Relaxed surfaces of NiPd2P4S2 (P21/c)

Miller indices refer to the conventional cell with roughly a = 9.7 Å, b = 5.7 Å, c = 5.7 Å, beta = 97.0°. A slab's termination, or an adsorbate's site, needn't be the most stable one. Unless it was free, the lattice is the bulk crystal's, which may come from another functional.

A (100) slab (4 Ni, 16 P, 8 Pd and 8 S atoms), relaxed in r2SCAN+rVV10:
36
Lattice="5.645 0 0 0 5.6616 0 0 0 30.7793" pbc="T T F"
S 2.198 0.76 7.14
S 0.624 3.591 7.14
Pd 0.009 0.116 7.711
Pd 2.814 2.947 7.711
P 4.95 2.262 8.105
P 3.518 5.093 8.105
P 4.895 2.587 10.304
P 3.573 5.418 10.304
Ni 2.823 1.816 10.618
Ni 5.644 4.647 10.618
P 0.75 1.046 10.913
P 2.072 3.877 10.913
P 0.697 1.38 13.107
P 2.125 4.211 13.107
Pd 2.823 0.693 13.533
Pd 0 3.524 13.533
S 5.022 0.053 14.075
S 3.446 2.883 14.075
S 0.623 2.561 16.704
S 2.199 5.391 16.704
Pd 2.822 1.92 17.247
Pd 0 4.751 17.247
P 4.948 1.233 17.672
P 3.52 4.064 17.672
P 4.895 1.567 19.866
P 3.573 4.398 19.866
Ni 2.822 0.797 20.161
Ni 0.001 3.628 20.161
P 0.75 0.027 20.475
P 2.072 2.857 20.475
P 0.695 0.351 22.674
P 2.127 3.182 22.674
Pd 5.636 2.498 23.068
Pd 2.831 5.328 23.068
S 3.447 1.854 23.64
S 5.021 4.684 23.64
